Relaxed point defects in Zn3Be4O7 (P21)

Each is one defect in a periodic cell, named by the atoms that it adds and removes. Nearby atoms may have rearranged, and its site needn't be the most stable one. Unless it was free, the lattice is the bulk crystal's, which may come from another functional.

One Zn vacancy (Be32O56Zn23, charge -2), loosely relaxed in r2SCAN:
111
Lattice="10.0247 0 -0.0035 2.4995 0 10.2984 5.0124 -9.3874 -0.0017" pbc="T T T"
O 10.271 -7.752 0.557
O 5.256 -7.748 0.573
O 10.288 -3.095 0.574
O 5.278 -3.042 0.578
Be 10.383 -9.373 0.728
Zn 7.073 -7.056 0.684
Zn 12.111 -7.097 0.679
Zn 2.062 -2.346 0.696
Zn 7.096 -2.305 0.682
Be 5.361 -9.379 0.756
Be 5.369 -4.66 0.772
Be 10.391 -4.695 0.767
O 6.99 -0.367 0.925
O 6.974 -5.095 0.966
O 11.984 -5.133 0.977
O 1.97 -0.402 0.975
O 4.477 -5.077 2.108
O 9.484 -5.09 2.096
O 4.49 -0.379 2.083
O 9.496 -0.364 2.144
Zn 9.594 -2.327 2.233
Be 7.895 -9.359 2.268
Be 12.902 -9.353 2.27
Zn 4.591 -7.057 2.262
Zn 9.597 -7.056 2.256
Be 7.887 -4.662 2.285
Be 12.898 -4.674 2.287
Zn 4.576 -2.346 2.26
O 7.763 -7.721 2.391
O 12.773 -7.718 2.4
O 2.751 -3.043 2.397
O 7.765 -3.027 2.386
Be 12.194 -7.031 3.747
O 7.336 -5.358 3.685
O 12.339 -5.353 3.694
Be 7.183 -2.35 3.748
O 2.345 -0.68 3.65
O 7.314 -0.671 3.668
Be 7.191 -7.035 3.756
Zn 5.476 -4.721 3.772
Zn 10.478 -4.698 3.766
Be 2.174 -2.345 3.757
Zn 5.466 -0.018 3.771
Zn 10.526 -0.032 3.803
O 5.577 -7.411 3.946
O 10.584 -7.405 3.933
O 5.565 -2.728 3.931
O 10.576 -2.713 3.918
O 8.091 -7.7 4.953
O 13.08 -7.7 4.965
O 3.043 -3 5.003
O 8.06 -3.021 4.988
Be 7.952 -4.723 5.109
Be 12.972 -4.679 5.096
Be 2.94 -0.009 5.086
Be 7.951 -0.009 5.066
Be 9.568 -7.04 5.222
Be 14.584 -7.042 5.216
Be 4.55 -2.359 5.225
Be 9.57 -2.353 5.212
O 4.444 -5.361 5.31
O 9.475 -5.349 5.319
O 4.444 -0.676 5.299
O 9.421 -0.679 5.292
O 1.852 -0.303 6.216
O 6.951 -5.122 6.349
O 6.956 -0.365 6.323
O 11.981 -5.079 6.35
Zn 12.057 -7.07 6.532
Be 5.363 -4.728 6.546
Be 10.385 -4.667 6.549
Be 10.335 -0.014 6.522
O 10.2 -7.706 6.597
O 15.177 -7.715 6.596
Zn 7.095 -7.336 6.621
O 5.196 -3.052 6.589
O 10.244 -2.996 6.586
Zn 7.034 -2.36 6.555
Zn 12.116 -2.17 6.612
Be 5.286 -0.018 6.577
O 9.833 -5.353 7.892
O 14.772 -5.394 7.892
O 4.852 -0.748 7.866
O 9.734 -0.707 7.873
Be 9.624 -7.015 8.008
Be 14.649 -7.022 7.993
Zn 7.943 -4.817 8.028
Zn 12.949 -4.682 8.029
Be 4.631 -2.284 8.001
Be 9.643 -2.343 7.992
Zn 7.898 -0.038 8.035
O 13.051 -7.449 8.205
O 8.076 -7.271 8.234
O 8.044 -2.78 8.207
O 13.075 -2.751 8.218
O 10.573 -7.441 9.33
O 15.582 -7.444 9.304
O 5.547 -2.787 9.349
O 10.566 -2.751 9.321
Be 7.183 -7.026 9.512
Be 12.161 -7.032 9.528
Be 7.141 -2.34 9.532
Be 12.197 -2.291 9.536
Zn 5.309 -0.018 9.519
Zn 10.605 -0.02 9.466
Zn 5.432 -4.73 9.596
Zn 10.474 -4.693 9.595
O 12.29 -5.418 9.736
O 7.225 -0.719 9.734
O 7.244 -5.385 9.783
O 12.286 -0.772 9.849

One Zn vacancy (Be32O56Zn23, atomic moments summing to 1.7 μB), loosely relaxed in r2SCAN:
111
Lattice="10.0247 0 -0.0035 2.4995 0 10.2984 5.0124 -9.3874 -0.0017" pbc="T T T"
O 5.266 -7.753 0.566
O 10.27 -7.752 0.554
O 5.262 -3.05 0.564
O 10.286 -3.074 0.563
Be 10.376 -9.367 0.733
Zn 12.094 -7.071 0.694
Zn 7.086 -7.05 0.697
Zn 2.073 -2.361 0.71
Zn 7.08 -2.345 0.694
Be 5.39 -9.36 0.774
Be 5.371 -4.665 0.774
Be 10.386 -4.687 0.765
O 6.982 -0.39 0.92
O 6.973 -5.095 0.959
O 11.982 -5.114 0.973
O 1.975 -0.402 0.959
O 4.478 -5.083 2.097
O 9.486 -5.085 2.09
O 4.489 -0.387 2.08
O 9.486 -0.388 2.097
Be 7.902 -9.358 2.271
Be 12.892 -9.358 2.273
Zn 4.583 -7.051 2.265
Zn 9.601 -7.053 2.258
Be 7.888 -4.667 2.288
Be 12.901 -4.675 2.294
Zn 4.579 -2.355 2.262
Zn 9.6 -2.361 2.256
O 7.765 -7.728 2.391
O 12.775 -7.728 2.393
O 2.751 -3.043 2.403
O 7.764 -3.032 2.389
Be 7.186 -7.04 3.747
Be 12.193 -7.038 3.746
O 7.333 -5.366 3.686
O 12.341 -5.361 3.696
Be 7.18 -2.354 3.745
O 2.335 -0.678 3.66
O 7.319 -0.673 3.677
Zn 5.475 -4.719 3.768
Zn 10.481 -4.711 3.765
Be 2.172 -2.351 3.758
Zn 5.465 -0.023 3.764
Zn 10.504 -0.038 3.774
O 5.571 -7.425 3.938
O 10.582 -7.415 3.938
O 5.563 -2.724 3.935
O 10.578 -2.717 3.929
O 8.083 -7.702 4.966
O 13.078 -7.708 4.973
O 3.042 -3.001 5.007
O 8.068 -3.024 4.982
Be 7.968 -9.383 5.066
Be 7.96 -4.72 5.092
Be 12.973 -4.687 5.093
Be 7.95 -0.002 5.066
Be 9.571 -7.039 5.215
Be 14.58 -7.045 5.208
Be 4.55 -2.363 5.216
Be 9.571 -2.359 5.21
O 4.448 -5.364 5.314
O 9.473 -5.356 5.323
O 4.442 -0.673 5.314
O 9.436 -0.675 5.301
O 1.866 -0.337 6.226
O 6.954 -5.119 6.352
O 11.976 -5.071 6.362
O 6.95 -0.374 6.356
Be 10.318 -9.383 6.541
Be 15.34 -9.383 6.531
Zn 12.063 -7.057 6.528
Be 5.352 -4.722 6.545
Be 10.376 -4.674 6.543
Zn 7.053 -2.375 6.534
O 10.2 -7.711 6.606
O 15.196 -7.71 6.601
Zn 7.07 -7.212 6.574
O 5.2 -3.04 6.594
O 10.232 -3.004 6.595
Zn 12.087 -2.236 6.59
O 9.811 -5.36 7.903
O 14.78 -5.384 7.9
O 4.835 -0.739 7.873
O 9.76 -0.701 7.883
Be 9.67 -7.015 8.008
Be 14.655 -7.014 8.001
Zn 7.934 -4.79 8.026
Zn 12.953 -4.688 8.029
Be 4.637 -2.328 7.989
Be 9.649 -2.338 7.995
Zn 7.943 -0.009 8.035
O 13.058 -7.432 8.202
O 8.07 -7.253 8.231
O 8.052 -2.782 8.201
O 13.072 -2.722 8.206
O 10.568 -7.457 9.327
O 15.583 -7.449 9.318
O 5.549 -2.764 9.33
O 10.574 -2.745 9.326
Be 12.167 -7.027 9.528
Be 7.15 -2.343 9.525
Be 12.19 -2.322 9.53
Zn 10.534 -0.014 9.521
Be 7.15 -7.024 9.551
Zn 5.421 -4.715 9.603
Zn 10.472 -4.69 9.603
Zn 5.37 -0.023 9.551
O 12.284 -5.408 9.729
O 7.224 -0.716 9.713
O 7.242 -5.393 9.763
O 12.263 -0.76 9.846

One Zn vacancy (Be32O56Zn23, charge +2), loosely relaxed in r2SCAN:
111
Lattice="10.0247 0 -0.0035 2.4995 0 10.2984 5.0124 -9.3874 -0.0017" pbc="T T T"
O 5.248 -3.059 0.521
O 10.281 -3.003 0.513
O 10.272 -7.754 0.56
Be 10.411 -9.369 0.731
O 5.301 -7.7 0.661
Zn 12.078 -7.043 0.732
Be 5.387 -4.673 0.749
Be 10.381 -4.654 0.748
Zn 2.086 -2.367 0.719
Zn 7.08 -2.357 0.696
Zn 7.117 -6.979 0.755
Be 5.443 -9.275 0.866
O 6.989 -5.052 0.943
O 11.985 -5.076 0.948
O 7.006 -0.396 0.891
O 1.959 -0.411 0.998
O 4.491 -0.414 2.039
O 9.493 -0.4 2.037
O 4.482 -5.072 2.07
O 9.504 -5.056 2.077
Be 7.916 -9.37 2.311
Be 12.912 -9.365 2.258
Zn 4.565 -7.027 2.342
Zn 9.612 -7.027 2.268
Be 7.901 -4.651 2.29
Be 12.906 -4.666 2.291
Zn 4.592 -2.387 2.254
Zn 9.598 -2.361 2.259
O 7.795 -7.737 2.398
O 12.774 -7.74 2.393
O 2.758 -3.042 2.398
O 7.765 -3.025 2.388
Be 12.196 -7.052 3.746
O 7.338 -5.377 3.673
O 12.354 -5.375 3.683
Be 7.185 -2.365 3.747
O 2.368 -0.683 3.672
O 7.329 -0.681 3.666
Zn 5.471 -0.052 3.688
Be 7.197 -7.05 3.754
Zn 5.485 -4.717 3.759
Zn 10.508 -4.688 3.759
Be 2.191 -2.348 3.755
Zn 10.519 -0.061 3.774
O 10.589 -7.447 3.945
O 5.566 -2.72 3.939
O 10.589 -2.703 3.926
O 5.589 -7.449 3.961
O 8.111 -7.709 4.97
O 13.087 -7.727 4.97
O 8.063 -3.054 4.984
O 3.066 -3.01 5.002
Be 7.981 -0.015 5.035
Be 7.969 -4.757 5.08
Be 12.981 -4.689 5.077
Be 2.932 -0.009 5.096
Be 14.595 -7.061 5.214
Be 9.566 -7.023 5.181
Be 4.56 -2.374 5.212
Be 9.57 -2.373 5.208
O 4.457 -5.377 5.31
O 9.486 -5.373 5.301
O 9.424 -0.691 5.293
O 4.472 -0.669 5.364
Be 10.474 -9.236 6.225
O 1.863 -0.311 6.233
O 11.959 -5.092 6.341
O 6.973 -5.22 6.365
O 6.924 -0.377 6.372
Zn 7.049 -7.325 6.549
Zn 12.12 -7.049 6.515
Be 5.384 -4.792 6.521
Be 10.359 -4.7 6.528
Zn 7.085 -2.373 6.52
Zn 12.069 -2.216 6.525
Be 10.349 -0.014 6.51
O 10.227 -7.736 6.619
O 15.174 -7.706 6.628
O 5.236 -3.056 6.595
O 10.228 -3.032 6.601
O 9.754 -5.452 7.894
O 14.786 -5.345 7.916
O 9.762 -0.698 7.868
Zn 12.981 -9.358 8.005
Be 9.775 -7.056 8.026
Be 14.667 -6.995 8.014
Zn 12.908 -4.775 7.998
Zn 7.937 -4.721 7.98
Be 4.624 -2.767 7.998
Be 9.662 -2.321 7.97
O 13.068 -7.401 8.218
O 8.066 -2.762 8.191
O 13.102 -2.752 8.163
O 8.085 -7.743 8.374
O 8.345 -9.223 8.624
O 10.59 -7.465 9.346
O 5.533 -2.702 9.274
O 10.623 -2.692 9.307
O 15.591 -7.418 9.358
Be 12.209 -2.457 9.441
Zn 15.461 -9.369 9.501
Be 12.191 -7.004 9.547
Be 7.171 -2.326 9.492
Zn 5.485 -4.741 9.623
Zn 10.441 -4.67 9.561
O 12.452 -0.446 9.594
Be 7.117 -7.044 9.683
O 7.31 -5.451 9.697
O 12.258 -5.384 9.728
O 7.24 -0.702 9.674
Zn 10.503 -9.333 9.757

One Zn vacancy (Be32O56Zn23, charge -1, atomic moments summing to 0.9 μB), loosely relaxed in r2SCAN:
111
Lattice="10.0247 0 -0.0035 2.4995 0 10.2984 5.0124 -9.3874 -0.0017" pbc="T T T"
O 5.262 -7.751 0.57
O 10.272 -7.752 0.554
O 10.285 -3.085 0.568
O 5.267 -3.048 0.571
Be 10.384 -9.37 0.729
Zn 7.081 -7.052 0.692
Zn 12.103 -7.083 0.689
Zn 2.066 -2.356 0.702
Zn 7.086 -2.328 0.689
Be 5.379 -9.367 0.771
Be 5.369 -4.664 0.772
Be 10.388 -4.69 0.766
O 6.993 -0.378 0.917
O 6.973 -5.095 0.963
O 11.983 -5.123 0.976
O 1.973 -0.4 0.965
O 4.477 -5.081 2.101
O 9.485 -5.089 2.092
O 4.492 -0.383 2.077
O 9.5 -0.376 2.128
Zn 9.599 -2.348 2.249
Be 7.9 -9.359 2.27
Be 12.902 -9.359 2.272
Zn 4.588 -7.054 2.265
Zn 9.6 -7.056 2.256
Be 7.887 -4.666 2.287
Be 12.9 -4.674 2.293
Zn 4.576 -2.35 2.263
O 7.765 -7.723 2.388
O 12.776 -7.726 2.396
O 2.751 -3.043 2.4
O 7.765 -3.03 2.388
O 2.346 -0.681 3.65
Be 12.194 -7.037 3.746
O 7.332 -5.363 3.686
O 12.34 -5.359 3.695
Be 7.181 -2.354 3.748
O 7.316 -0.674 3.671
Be 7.188 -7.039 3.75
Zn 5.474 -4.718 3.771
Zn 10.481 -4.705 3.767
Be 2.175 -2.349 3.759
Zn 5.465 -0.021 3.766
Zn 10.524 -0.038 3.806
O 5.572 -7.418 3.94
O 10.583 -7.411 3.932
O 5.564 -2.726 3.934
O 10.577 -2.714 3.928
O 8.09 -7.699 4.954
O 13.078 -7.706 4.969
O 3.043 -3.002 5.006
O 8.063 -3.026 4.986
Be 7.955 -4.725 5.101
Be 12.972 -4.682 5.095
Be 2.94 -0.004 5.08
Be 7.946 -0.007 5.066
Be 9.571 -7.038 5.214
Be 14.582 -7.044 5.212
Be 4.548 -2.36 5.221
Be 9.569 -2.356 5.215
O 4.446 -5.362 5.312
O 9.475 -5.352 5.322
O 4.441 -0.674 5.304
O 9.42 -0.677 5.3
O 1.858 -0.312 6.221
O 6.946 -0.371 6.338
O 6.952 -5.127 6.353
O 11.978 -5.074 6.358
Zn 12.061 -7.063 6.529
Be 5.357 -4.726 6.547
Be 10.381 -4.67 6.545
Zn 7.045 -2.366 6.543
Be 10.338 -0.005 6.524
O 10.202 -7.701 6.6
O 15.179 -7.71 6.6
Zn 7.078 -7.283 6.59
O 5.197 -3.046 6.593
O 10.235 -3.002 6.594
Zn 12.097 -2.19 6.593
Be 5.29 0 6.554
O 9.82 -5.36 7.899
O 14.775 -5.387 7.899
O 4.833 -0.739 7.864
O 9.748 -0.704 7.876
Be 9.65 -7.018 8.007
Be 14.653 -7.017 8
Zn 7.939 -4.799 8.027
Zn 12.95 -4.68 8.027
Be 4.63 -2.309 7.997
Be 9.647 -2.339 7.994
Zn 7.922 -0.022 8.029
O 13.056 -7.438 8.204
O 8.074 -7.27 8.229
O 8.049 -2.781 8.205
O 13.068 -2.732 8.212
O 10.57 -7.449 9.328
O 15.586 -7.444 9.315
O 5.549 -2.772 9.338
O 10.572 -2.75 9.324
Be 7.168 -7.026 9.533
Be 12.165 -7.029 9.527
Be 7.146 -2.34 9.529
Be 12.194 -2.308 9.535
Zn 5.346 -0.026 9.535
Zn 10.576 -0.017 9.489
Zn 5.426 -4.717 9.601
Zn 10.473 -4.692 9.6
O 12.286 -5.411 9.731
O 7.228 -0.716 9.722
O 7.243 -5.393 9.771
O 12.272 -0.765 9.853

One Zn vacancy (Be32O56Zn23, charge +1, atomic moments summing to 0.9 μB), loosely relaxed in r2SCAN:
111
Lattice="10.0247 0 -0.0035 2.4995 0 10.2984 5.0124 -9.3874 -0.0017" pbc="T T T"
O 10.292 -3.05 0.542
O 5.244 -3.036 0.536
O 10.283 -7.751 0.555
O 5.298 -7.746 0.591
Be 10.371 -9.362 0.709
Zn 12.104 -7.064 0.692
Zn 7.111 -7.009 0.707
Zn 2.084 -2.36 0.746
Zn 7.076 -2.353 0.693
Be 5.377 -4.659 0.759
Be 10.385 -4.682 0.765
Be 5.452 -9.319 0.865
O 7.002 -0.392 0.868
O 6.979 -5.07 0.955
O 11.99 -5.097 0.961
O 1.971 -0.419 1.034
O 4.498 -0.404 2.048
O 9.487 -0.402 2.049
O 4.488 -5.072 2.087
O 9.498 -5.069 2.094
Be 7.917 -9.361 2.302
Be 12.906 -9.359 2.25
Zn 4.589 -7.035 2.279
Zn 9.613 -7.04 2.259
Be 7.894 -4.659 2.292
Be 12.911 -4.675 2.296
Zn 4.588 -2.368 2.26
Zn 9.596 -2.369 2.259
O 7.785 -7.723 2.387
O 12.784 -7.733 2.382
O 2.764 -3.049 2.411
O 7.758 -3.025 2.388
Be 12.204 -7.047 3.739
O 7.337 -5.367 3.68
O 12.357 -5.371 3.688
Be 7.181 -2.357 3.749
O 2.372 -0.677 3.676
O 7.321 -0.674 3.661
Zn 5.461 -0.041 3.692
Be 7.193 -7.044 3.751
Zn 5.485 -4.718 3.765
Zn 10.508 -4.693 3.765
Be 2.191 -2.342 3.763
Zn 10.526 -0.049 3.775
O 5.579 -7.438 3.931
O 10.592 -7.439 3.934
O 5.563 -2.716 3.945
O 10.589 -2.702 3.928
O 8.104 -7.698 4.96
O 13.087 -7.722 4.968
O 3.065 -3 5.008
O 8.071 -3.031 4.977
Be 7.975 -0.009 5.039
Be 7.941 -9.382 5.101
Be 7.962 -4.736 5.09
Be 12.985 -4.684 5.083
Be 14.602 -7.056 5.204
Be 9.565 -7.013 5.183
Be 4.557 -2.363 5.22
Be 9.576 -2.355 5.213
O 4.46 -5.368 5.31
O 9.482 -5.355 5.31
O 9.422 -0.677 5.289
O 4.472 -0.657 5.366
Be 10.47 -9.218 6.231
O 1.863 -0.317 6.233
O 11.971 -5.085 6.334
O 6.972 -5.143 6.364
O 6.919 -0.377 6.374
Zn 12.109 -7.046 6.52
Be 5.386 -4.779 6.527
Be 10.376 -4.675 6.535
Zn 7.082 -2.388 6.527
Be 10.355 -0.005 6.51
O 10.233 -7.713 6.597
O 15.192 -7.702 6.603
Zn 7.092 -7.31 6.593
O 5.215 -3.031 6.61
O 10.234 -3.008 6.599
Zn 12.088 -2.207 6.555
O 9.811 -5.376 7.898
O 14.791 -5.359 7.912
O 9.761 -0.689 7.876
Zn 12.967 -9.368 8.031
Be 9.684 -7.013 8.018
Be 14.68 -7.011 7.996
Zn 12.903 -4.814 8.011
Zn 7.954 -4.741 8.009
Be 4.594 -2.763 8.017
Be 9.662 -2.318 7.983
O 13.075 -7.41 8.211
O 13.076 -2.829 8.178
O 8.06 -2.747 8.204
O 8.107 -7.355 8.257
O 3.443 -0.227 8.717
O 10.583 -7.464 9.322
O 15.616 -7.444 9.321
O 5.509 -2.718 9.292
O 10.617 -2.698 9.325
Be 12.171 -7.029 9.541
Be 12.22 -2.435 9.479
Be 7.142 -2.317 9.5
Zn 10.533 -0.001 9.489
Zn 10.336 -9.369 9.624
Be 7.187 -7.027 9.563
Zn 5.47 -4.741 9.623
Zn 10.455 -4.671 9.593
O 7.284 -5.398 9.736
O 12.263 -5.409 9.746
O 7.154 -0.687 9.674
O 12.494 -0.685 9.674

One Zn vacancy (Be32O56Zn23, charge +3, atomic moments summing to 0.9 μB), loosely relaxed in r2SCAN:
111
Lattice="10.0247 0 -0.0035 2.4995 0 10.2984 5.0124 -9.3874 -0.0017" pbc="T T T"
O 5.251 -3.064 0.517
O 10.275 -3.002 0.503
O 10.264 -7.758 0.569
Be 10.403 -9.369 0.75
O 5.298 -7.705 0.652
Zn 2.083 -2.381 0.723
Zn 7.079 -2.369 0.698
Zn 7.12 -6.99 0.753
Zn 12.063 -7.037 0.753
Be 5.393 -4.675 0.759
Be 10.382 -4.655 0.756
Be 5.444 -9.274 0.854
O 6.992 -0.409 0.913
O 6.993 -5.063 0.952
O 11.987 -5.074 0.954
O 1.952 -0.421 1.008
O 9.49 -0.405 2.02
O 4.485 -5.067 2.079
O 9.502 -5.053 2.081
O 4.483 -0.419 2.059
Zn 4.598 -2.396 2.249
Be 7.921 -9.358 2.306
Be 12.912 -9.362 2.258
Zn 4.57 -7.013 2.337
Zn 9.611 -7.016 2.274
Be 7.901 -4.65 2.295
Be 12.91 -4.663 2.295
Zn 9.597 -2.375 2.253
O 7.796 -7.736 2.414
O 12.783 -7.74 2.405
O 2.759 -3.033 2.409
O 7.764 -3.026 2.394
O 7.341 -5.377 3.688
O 12.357 -5.373 3.689
Be 7.193 -2.358 3.747
O 2.358 -0.68 3.702
O 7.353 -0.677 3.678
Zn 5.497 -0.043 3.678
Zn 10.493 -0.041 3.726
Be 7.193 -7.043 3.753
Be 12.199 -7.05 3.751
Zn 5.497 -4.701 3.755
Zn 10.512 -4.692 3.753
Be 2.184 -2.359 3.756
O 5.573 -2.702 3.943
O 10.592 -2.705 3.925
O 5.594 -7.446 3.967
O 10.587 -7.45 3.953
Be 8.02 -9.37 5.043
O 8.101 -7.716 5.009
O 13.102 -7.721 4.979
O 3.077 -3.012 4.996
O 8.081 -3.036 4.984
Be 7.987 0.001 5.039
Be 7.984 -4.729 5.072
Be 12.997 -4.709 5.073
Be 14.601 -7.054 5.21
Be 9.58 -7.015 5.19
Be 4.576 -2.37 5.21
Be 9.582 -2.378 5.199
O 4.478 -5.377 5.314
O 9.487 -5.369 5.301
O 9.457 -0.682 5.296
O 4.477 -0.656 5.379
O 1.835 -0.434 6.147
Be 10.498 -9.229 6.229
O 11.97 -5.078 6.349
O 6.983 -5.162 6.374
O 6.943 -0.376 6.374
Be 15.297 -9.377 6.525
Zn 7.052 -7.144 6.532
Zn 12.124 -7.046 6.518
Be 5.379 -4.764 6.526
Be 10.359 -4.718 6.532
Zn 7.087 -2.376 6.522
Zn 12.081 -2.38 6.534
O 10.236 -7.737 6.621
O 15.226 -7.717 6.639
O 5.228 -3.038 6.602
O 10.227 -3.034 6.603
O 9.754 -5.455 7.901
O 14.8 -5.35 7.912
O 9.781 -0.683 7.872
Zn 12.97 -9.366 8.029
Be 9.782 -7.057 8.024
Be 14.678 -6.996 8.036
Zn 12.922 -4.807 8.024
Zn 7.95 -4.693 8.022
Be 4.626 -2.762 8.007
Be 9.669 -2.313 7.979
O 13.08 -7.407 8.219
O 13.098 -2.759 8.163
O 8.077 -2.739 8.196
O 8.043 -7.757 8.347
O 8.25 -9.24 8.51
O 10.58 -7.49 9.337
O 5.53 -2.695 9.278
O 10.618 -2.699 9.305
O 15.582 -7.423 9.378
Be 12.198 -2.451 9.443
Zn 15.442 -9.367 9.539
Be 7.172 -2.325 9.499
Be 12.187 -7.018 9.553
Zn 5.488 -4.74 9.632
Zn 10.437 -4.676 9.569
O 12.433 -0.435 9.556
Be 7.104 -7.041 9.688
O 7.308 -5.451 9.707
O 12.252 -5.397 9.744
O 7.243 -0.706 9.692
Zn 10.496 -9.358 9.762
